Relaxed structures from a DFT study of V on Ag's site at the top of the slip by 1/6[11-2] on (111) in Ag (Fm-3m)

They can include metastable forms and reference structures, such as a clean host or a free molecule. Learned potentials proposed many of the starting structures, and made any amorphous part.

A guest at one site (Ag107V, net moment 3.5 μB), relaxed in r2SCAN with the slip held:
108
Lattice="8.7081 -5.0276 0 0 10.0552 0 0.7547 0.4357 21.4072" pbc="T T T"
Ag 5.805 -1.676 1.143
Ag 8.713 -1.685 1.143
V 1.451 0.838 1.143
Ag 4.344 0.838 1.143
Ag 7.257 0.838 1.143
Ag 2.898 3.343 1.143
Ag 5.805 3.352 1.143
Ag 8.713 3.361 1.143
Ag 1.451 5.866 1.143
Ag 4.354 5.866 1.143
Ag 7.267 5.865 1.143
Ag 2.898 8.388 1.143
Ag 8.712 -3.354 3.505
Ag 4.352 -0.837 3.512
Ag 7.255 -0.838 3.513
Ag 2.899 1.673 3.506
Ag 5.807 1.677 3.512
Ag 8.709 1.674 3.512
Ag 1.451 4.187 3.512
Ag 4.356 4.19 3.512
Ag 7.259 4.191 3.512
Ag 2.902 6.701 3.513
Ag 5.805 6.705 3.512
Ag 1.451 9.222 3.505
Ag 7.256 -2.513 5.884
Ag 2.902 0 5.883
Ag 5.804 0.001 5.883
Ag 8.708 -0.001 5.882
Ag 1.451 2.513 5.883
Ag 4.355 2.515 5.883
Ag 7.258 2.514 5.883
Ag 2.902 5.026 5.883
Ag 5.806 5.028 5.883
Ag 8.709 5.028 5.883
Ag 1.452 7.54 5.884
Ag 4.353 7.542 5.882
Ag 5.804 -1.675 8.257
Ag 8.708 -1.676 8.254
Ag 1.452 0.838 8.254
Ag 4.353 0.838 8.253
Ag 7.256 0.838 8.256
Ag 2.903 3.351 8.253
Ag 5.807 3.353 8.256
Ag 8.709 3.352 8.254
Ag 1.451 5.864 8.257
Ag 4.354 5.865 8.256
Ag 7.257 5.866 8.254
Ag 2.903 8.379 8.254
Ag 6.561 -2.915 10.694
Ag 2.206 -0.402 10.694
Ag 5.107 -0.401 10.695
Ag 8.011 -0.403 10.696
Ag 0.755 2.112 10.694
Ag 3.658 2.112 10.694
Ag 6.56 2.112 10.696
Ag 2.206 4.623 10.695
Ag 5.11 4.625 10.696
Ag 8.011 4.625 10.693
Ag 0.756 7.139 10.694
Ag 3.656 7.139 10.696
Ag 5.109 -2.077 13.066
Ag 8.013 -2.08 13.068
Ag 0.754 0.435 13.066
Ag 3.657 0.436 13.069
Ag 6.56 0.435 13.068
Ag 2.206 2.949 13.069
Ag 5.108 2.949 13.068
Ag 8.012 2.95 13.068
Ag 0.756 5.463 13.066
Ag 3.657 5.463 13.068
Ag 6.561 5.463 13.068
Ag 2.205 7.979 13.068
Ag 8.012 -3.754 15.441
Ag 3.658 -1.24 15.44
Ag 6.561 -1.241 15.437
Ag 2.206 1.273 15.439
Ag 5.109 1.274 15.44
Ag 8.012 1.274 15.438
Ag 0.755 3.788 15.44
Ag 3.657 3.787 15.44
Ag 6.559 3.787 15.437
Ag 2.206 6.303 15.437
Ag 5.109 6.302 15.438
Ag 0.755 8.816 15.441
Ag 6.562 -2.917 17.811
Ag 2.206 -0.402 17.811
Ag 5.11 -0.403 17.81
Ag 8.012 -0.403 17.811
Ag 0.755 2.112 17.811
Ag 3.657 2.111 17.81
Ag 6.559 2.111 17.811
Ag 2.206 4.627 17.81
Ag 5.108 4.625 17.811
Ag 8.01 4.625 17.81
Ag 0.755 7.141 17.811
Ag 3.657 7.14 17.811
Ag 5.111 -2.078 20.181
Ag 8.014 -2.079 20.182
Ag 0.759 0.438 20.188
Ag 3.653 0.438 20.188
Ag 6.561 0.434 20.182
Ag 2.206 2.944 20.188
Ag 5.107 2.948 20.182
Ag 8.01 2.949 20.182
Ag 0.756 5.465 20.181
Ag 3.657 5.465 20.182
Ag 6.559 5.462 20.182
Ag 2.206 7.98 20.182

A guest at one site (Ag107V, net moment 3.5 μB), relaxed in r2SCAN with the slip held:
108
Lattice="8.7081 -5.0276 0 0 10.0552 0 0.7547 0.4357 21.4072" pbc="T T T"
Ag 5.806 -1.676 1.142
Ag 8.708 -1.676 1.145
Ag 1.451 0.838 1.144
Ag 4.354 0.838 1.145
Ag 7.257 0.838 1.144
Ag 2.902 3.351 1.145
Ag 5.805 3.351 1.143
Ag 8.708 3.352 1.146
Ag 1.451 5.867 1.142
Ag 4.355 5.866 1.144
Ag 7.257 5.865 1.146
Ag 2.903 8.379 1.145
Ag 8.708 -3.352 3.517
Ag 4.355 -0.839 3.515
Ag 7.258 -0.839 3.516
Ag 2.902 1.675 3.516
Ag 5.804 1.675 3.516
Ag 8.709 1.678 3.516
Ag 1.451 4.191 3.515
Ag 4.353 4.189 3.516
Ag 7.256 4.189 3.516
Ag 2.902 6.705 3.516
Ag 5.807 6.703 3.516
Ag 1.451 9.218 3.517
Ag 7.26 -2.515 5.888
Ag 2.898 0.004 5.895
Ag 5.807 -0.003 5.885
Ag 8.71 0.002 5.886
Ag 1.452 2.507 5.895
Ag 4.351 2.512 5.888
Ag 7.253 2.512 5.885
Ag 2.901 5.031 5.885
Ag 5.802 5.025 5.885
Ag 8.714 5.031 5.898
Ag 1.452 7.545 5.888
Ag 4.356 7.542 5.886
Ag 5.807 -1.677 8.256
Ag 8.715 -1.683 8.258
V 1.454 0.84 8.271
Ag 4.346 0.833 8.254
Ag 7.256 0.838 8.255
Ag 2.894 3.347 8.254
Ag 5.802 3.35 8.257
Ag 8.713 3.359 8.253
Ag 1.451 5.868 8.256
Ag 4.354 5.865 8.255
Ag 7.265 5.866 8.253
Ag 2.9 8.389 8.258
Ag 6.563 -2.914 10.694
Ag 2.207 -0.406 10.691
Ag 5.107 -0.405 10.695
Ag 8.008 -0.396 10.694
Ag 0.752 2.114 10.691
Ag 3.642 2.103 10.681
Ag 6.559 2.114 10.694
Ag 2.203 4.626 10.695
Ag 5.11 4.624 10.694
Ag 8.026 4.634 10.683
Ag 0.758 7.141 10.694
Ag 3.661 7.133 10.694
Ag 5.109 -2.08 13.064
Ag 8.011 -2.074 13.071
Ag 0.756 0.437 13.065
Ag 3.658 0.435 13.067
Ag 6.558 0.437 13.065
Ag 5.106 2.948 13.057
Ag 2.206 2.95 13.067
Ag 8.012 2.951 13.064
Ag 0.754 5.465 13.064
Ag 3.657 5.461 13.065
Ag 6.562 5.463 13.064
Ag 2.209 7.975 13.071
Ag 8.012 -3.755 15.435
Ag 3.658 -1.24 15.437
Ag 6.558 -1.239 15.438
Ag 2.207 1.274 15.436
Ag 5.11 1.275 15.435
Ag 8.011 1.273 15.437
Ag 0.755 3.788 15.437
Ag 3.659 3.788 15.435
Ag 6.558 3.786 15.434
Ag 2.206 6.299 15.438
Ag 5.109 6.301 15.437
Ag 0.754 8.816 15.435
Ag 6.561 -2.915 17.808
Ag 2.206 -0.402 17.807
Ag 5.107 -0.401 17.809
Ag 8.011 -0.403 17.81
Ag 0.755 2.112 17.807
Ag 3.658 2.112 17.808
Ag 6.561 2.113 17.809
Ag 2.206 4.624 17.809
Ag 5.11 4.625 17.809
Ag 8.011 4.625 17.806
Ag 0.756 7.139 17.808
Ag 3.656 7.139 17.81
Ag 5.109 -2.077 20.179
Ag 8.013 -2.08 20.18
Ag 0.754 0.435 20.179
Ag 3.657 0.436 20.181
Ag 6.559 0.436 20.18
Ag 2.206 2.949 20.181
Ag 5.109 2.949 20.18
Ag 8.012 2.95 20.18
Ag 0.756 5.463 20.179
Ag 3.657 5.463 20.18
Ag 6.561 5.463 20.18
Ag 2.205 7.979 20.18

A guest at one site (Ag107V, net moment 3.5 μB), relaxed in r2SCAN with the slip held:
108
Lattice="8.7081 -5.0276 0 0 10.0552 0 0.7547 0.4357 21.4072" pbc="T T T"
Ag 5.805 -1.675 1.145
Ag 8.71 -1.677 1.145
Ag 1.45 0.837 1.145
Ag 4.354 0.838 1.145
Ag 7.258 0.837 1.144
Ag 2.903 3.352 1.145
Ag 5.805 3.351 1.144
Ag 8.707 3.351 1.145
Ag 1.452 5.865 1.145
Ag 4.354 5.867 1.144
Ag 7.256 5.865 1.145
Ag 2.903 8.381 1.145
Ag 8.707 -3.353 3.516
Ag 4.354 -0.835 3.517
Ag 7.259 -0.838 3.515
Ag 2.907 1.678 3.523
Ag 5.801 1.679 3.523
Ag 8.709 1.675 3.516
Ag 1.454 4.188 3.517
Ag 4.354 4.185 3.523
Ag 7.255 4.188 3.516
Ag 2.904 6.706 3.515
Ag 5.805 6.705 3.516
Ag 1.449 9.217 3.516
Ag 7.256 -2.513 5.884
Ag 2.908 0.009 5.885
Ag 5.8 0.009 5.885
Ag 8.708 0 5.884
Ag 1.462 2.513 5.885
V 4.354 2.514 5.886
Ag 7.246 2.514 5.884
Ag 2.908 5.019 5.885
Ag 5.8 5.018 5.884
Ag 8.708 5.028 5.884
Ag 1.452 7.541 5.884
Ag 4.354 7.542 5.884
Ag 4.353 0.844 8.248
Ag 2.907 3.348 8.248
Ag 5.803 3.351 8.247
Ag 5.804 -1.678 8.255
Ag 8.707 -1.675 8.254
Ag 1.453 0.839 8.255
Ag 7.254 0.839 8.254
Ag 8.71 3.353 8.253
Ag 1.449 5.865 8.255
Ag 4.353 5.862 8.254
Ag 7.259 5.867 8.253
Ag 2.904 8.378 8.254
Ag 6.559 -2.917 10.693
Ag 2.207 -0.403 10.696
Ag 5.109 -0.403 10.696
Ag 8.011 -0.402 10.691
Ag 0.755 2.113 10.696
Ag 3.657 2.111 10.694
Ag 6.561 2.113 10.695
Ag 2.205 4.626 10.696
Ag 5.11 4.625 10.695
Ag 8.012 4.625 10.691
Ag 0.753 7.139 10.693
Ag 3.657 7.139 10.691
Ag 5.108 -2.08 13.067
Ag 8.01 -2.078 13.067
Ag 0.753 0.435 13.065
Ag 3.658 0.437 13.065
Ag 6.561 0.435 13.065
Ag 2.207 2.95 13.065
Ag 5.11 2.95 13.065
Ag 8.013 2.95 13.066
Ag 0.753 5.464 13.067
Ag 3.657 5.464 13.065
Ag 6.561 5.464 13.066
Ag 2.206 7.976 13.067
Ag 8.012 -3.754 15.438
Ag 3.658 -1.24 15.436
Ag 6.559 -1.24 15.439
Ag 2.206 1.274 15.435
Ag 5.109 1.274 15.436
Ag 8.01 1.274 15.438
Ag 0.755 3.788 15.436
Ag 3.658 3.788 15.436
Ag 6.561 3.788 15.436
Ag 2.205 6.3 15.439
Ag 5.108 6.299 15.438
Ag 0.755 8.816 15.438
Ag 6.56 -2.916 17.809
Ag 2.207 -0.401 17.809
Ag 5.108 -0.4 17.81
Ag 8.012 -0.401 17.808
Ag 0.756 2.112 17.809
Ag 3.656 2.111 17.808
Ag 6.56 2.112 17.811
Ag 2.207 4.624 17.81
Ag 5.109 4.625 17.811
Ag 8.011 4.625 17.809
Ag 0.754 7.139 17.809
Ag 3.658 7.139 17.808
Ag 5.109 -2.077 20.179
Ag 8.012 -2.078 20.18
Ag 0.753 0.435 20.179
Ag 3.657 0.436 20.182
Ag 6.56 0.436 20.182
Ag 2.207 2.949 20.182
Ag 5.108 2.949 20.181
Ag 8.011 2.949 20.182
Ag 0.756 5.463 20.179
Ag 3.657 5.464 20.182
Ag 6.56 5.463 20.182
Ag 2.206 7.977 20.18

A guest at one site (Ag107V, net moment 3.5 μB), relaxed in r2SCAN with the slip held:
108
Lattice="8.7081 -5.0276 0 0 10.0552 0 0.7547 0.4357 21.4072" pbc="T T T"
Ag 5.808 -1.676 1.145
Ag 8.711 -1.677 1.146
Ag 7.258 0.837 1.145
Ag 5.803 3.35 1.145
Ag 8.706 3.351 1.145
Ag 1.452 5.868 1.145
Ag 4.353 5.867 1.145
Ag 7.255 5.864 1.145
Ag 2.903 8.382 1.146
Ag 1.456 0.84 1.151
Ag 4.35 0.84 1.152
Ag 2.903 3.347 1.152
Ag 8.718 -3.352 3.514
Ag 4.349 -0.829 3.514
Ag 7.257 -0.838 3.514
V 2.903 1.676 3.514
Ag 5.795 1.676 3.514
Ag 8.708 1.676 3.514
Ag 1.456 4.181 3.514
Ag 4.349 4.181 3.514
Ag 7.257 4.19 3.514
Ag 2.903 6.703 3.514
Ag 5.805 6.704 3.514
Ag 1.456 9.226 3.514
Ag 7.256 -2.512 5.883
Ag 2.903 0.005 5.876
Ag 5.803 0.001 5.882
Ag 8.706 0 5.883
Ag 1.456 2.511 5.876
Ag 4.35 2.511 5.876
Ag 7.258 2.515 5.883
Ag 2.902 5.025 5.882
Ag 5.807 5.028 5.883
Ag 8.71 5.029 5.883
Ag 1.452 7.54 5.883
Ag 4.353 7.539 5.883
Ag 5.804 -1.675 8.254
Ag 8.707 -1.675 8.255
Ag 1.452 0.839 8.255
Ag 4.353 0.838 8.254
Ag 7.255 0.838 8.254
Ag 2.902 3.351 8.254
Ag 5.807 3.353 8.254
Ag 8.71 3.352 8.254
Ag 1.451 5.864 8.254
Ag 4.353 5.864 8.254
Ag 7.258 5.867 8.254
Ag 2.903 8.378 8.255
Ag 6.559 -2.916 10.695
Ag 2.206 -0.402 10.693
Ag 5.109 -0.403 10.694
Ag 8.01 -0.401 10.695
Ag 0.755 2.112 10.693
Ag 3.658 2.112 10.693
Ag 6.561 2.112 10.694
Ag 2.206 4.626 10.694
Ag 5.109 4.626 10.694
Ag 8.01 4.625 10.694
Ag 0.754 7.139 10.695
Ag 3.658 7.137 10.695
Ag 5.108 -2.078 13.068
Ag 8.012 -2.077 13.065
Ag 0.755 0.436 13.065
Ag 3.658 0.436 13.065
Ag 6.558 0.436 13.067
Ag 2.206 2.95 13.065
Ag 5.109 2.95 13.066
Ag 8.012 2.95 13.068
Ag 0.754 5.462 13.068
Ag 3.657 5.462 13.067
Ag 6.561 5.463 13.068
Ag 2.207 7.977 13.065
Ag 8.012 -3.754 15.438
Ag 3.657 -1.238 15.438
Ag 6.561 -1.239 15.437
Ag 2.205 1.273 15.437
Ag 5.108 1.274 15.44
Ag 8.011 1.273 15.438
Ag 0.756 3.786 15.438
Ag 3.657 3.787 15.44
Ag 6.559 3.787 15.438
Ag 2.207 6.301 15.437
Ag 5.108 6.301 15.438
Ag 0.755 8.816 15.438
Ag 6.56 -2.916 17.809
Ag 2.206 -0.401 17.812
Ag 5.109 -0.402 17.811
Ag 8.013 -0.403 17.808
Ag 0.755 2.111 17.812
Ag 3.657 2.111 17.81
Ag 6.56 2.112 17.811
Ag 2.206 4.626 17.811
Ag 5.109 4.625 17.811
Ag 8.01 4.625 17.809
Ag 0.755 7.139 17.809
Ag 3.657 7.141 17.808
Ag 5.109 -2.077 20.182
Ag 8.013 -2.079 20.181
Ag 0.753 0.435 20.181
Ag 3.658 0.436 20.181
Ag 6.561 0.435 20.181
Ag 2.207 2.95 20.181
Ag 5.108 2.949 20.181
Ag 8.01 2.949 20.182
Ag 0.756 5.463 20.182
Ag 3.657 5.465 20.181
Ag 6.559 5.463 20.182
Ag 2.206 7.979 20.181

A guest at one site (Ag107V, net moment 3.5 μB), relaxed in r2SCAN with the slip held:
108
Lattice="8.7081 -5.0276 0 0 10.0552 0 0.7547 0.4357 21.4072" pbc="T T T"
Ag 5.803 -1.676 1.141
Ag 8.708 -1.679 1.14
Ag 1.447 0.836 1.135
Ag 4.356 0.839 1.141
Ag 7.257 0.837 1.141
Ag 2.905 3.352 1.141
Ag 5.808 3.353 1.141
Ag 8.708 3.357 1.134
Ag 1.45 5.863 1.141
Ag 4.353 5.867 1.141
Ag 7.261 5.863 1.134
Ag 2.9 8.381 1.14
Ag 8.708 -3.352 3.512
Ag 4.352 -0.837 3.512
Ag 7.257 -0.839 3.512
Ag 2.904 1.677 3.512
Ag 5.807 1.676 3.512
Ag 8.708 1.675 3.513
Ag 1.451 4.188 3.512
Ag 4.355 4.191 3.512
Ag 7.257 4.19 3.513
Ag 2.902 6.704 3.512
Ag 5.804 6.704 3.513
Ag 1.451 9.217 3.512
Ag 7.257 -2.514 5.883
Ag 2.902 0.001 5.882
Ag 5.805 0 5.884
Ag 8.708 -0.001 5.885
Ag 1.452 2.513 5.882
Ag 4.355 2.515 5.885
Ag 7.257 2.514 5.882
Ag 2.902 5.028 5.884
Ag 5.805 5.028 5.882
Ag 8.708 5.028 5.883
Ag 1.451 7.541 5.883
Ag 4.353 7.542 5.885
Ag 5.805 -1.677 8.257
Ag 8.709 -1.678 8.255
Ag 1.452 0.839 8.256
Ag 4.353 0.838 8.256
Ag 7.257 0.838 8.256
Ag 2.902 3.351 8.256
Ag 5.806 3.352 8.256
Ag 8.708 3.352 8.254
Ag 1.45 5.866 8.257
Ag 4.354 5.866 8.256
Ag 7.257 5.865 8.254
Ag 2.902 8.381 8.255
Ag 6.561 -2.917 10.696
Ag 2.206 -0.402 10.698
Ag 5.108 -0.403 10.696
Ag 8.012 -0.402 10.695
Ag 0.755 2.111 10.698
Ag 3.657 2.111 10.696
Ag 6.56 2.112 10.696
Ag 2.206 4.625 10.696
Ag 5.11 4.625 10.696
Ag 8.01 4.625 10.695
Ag 0.754 7.141 10.696
Ag 3.658 7.14 10.695
Ag 5.11 -2.079 13.066
Ag 8.011 -2.078 13.069
Ag 0.754 0.435 13.068
Ag 3.657 0.436 13.07
Ag 6.561 0.436 13.067
Ag 2.206 2.949 13.07
Ag 5.107 2.949 13.067
Ag 8.011 2.95 13.07
Ag 0.755 5.465 13.066
Ag 3.658 5.464 13.067
Ag 6.561 5.463 13.07
Ag 2.206 7.977 13.069
Ag 8.012 -3.754 15.44
Ag 3.658 -1.241 15.439
Ag 6.561 -1.241 15.44
Ag 2.205 1.273 15.439
Ag 5.108 1.273 15.44
Ag 8.012 1.275 15.44
Ag 0.754 3.789 15.439
Ag 3.656 3.787 15.44
Ag 6.559 3.787 15.439
Ag 2.206 6.302 15.44
Ag 5.11 6.301 15.44
Ag 0.755 8.816 15.44
Ag 6.562 -2.917 17.811
Ag 2.202 -0.4 17.818
Ag 5.11 -0.404 17.811
Ag 8.012 -0.4 17.81
Ag 0.755 2.106 17.818
Ag 3.655 2.11 17.811
Ag 6.558 2.111 17.811
Ag 2.205 4.627 17.811
Ag 5.107 4.624 17.811
Ag 8.016 4.628 17.817
Ag 0.755 7.142 17.811
Ag 3.66 7.139 17.81
Ag 5.109 -2.078 20.18
Ag 8.017 -2.087 20.18
V 0.755 0.436 20.18
Ag 3.647 0.436 20.18
Ag 6.56 0.435 20.18
Ag 2.201 2.94 20.18
Ag 5.109 2.95 20.18
Ag 8.016 2.959 20.179
Ag 0.755 5.463 20.18
Ag 3.657 5.464 20.18
Ag 6.571 5.463 20.179
Ag 2.201 7.986 20.18
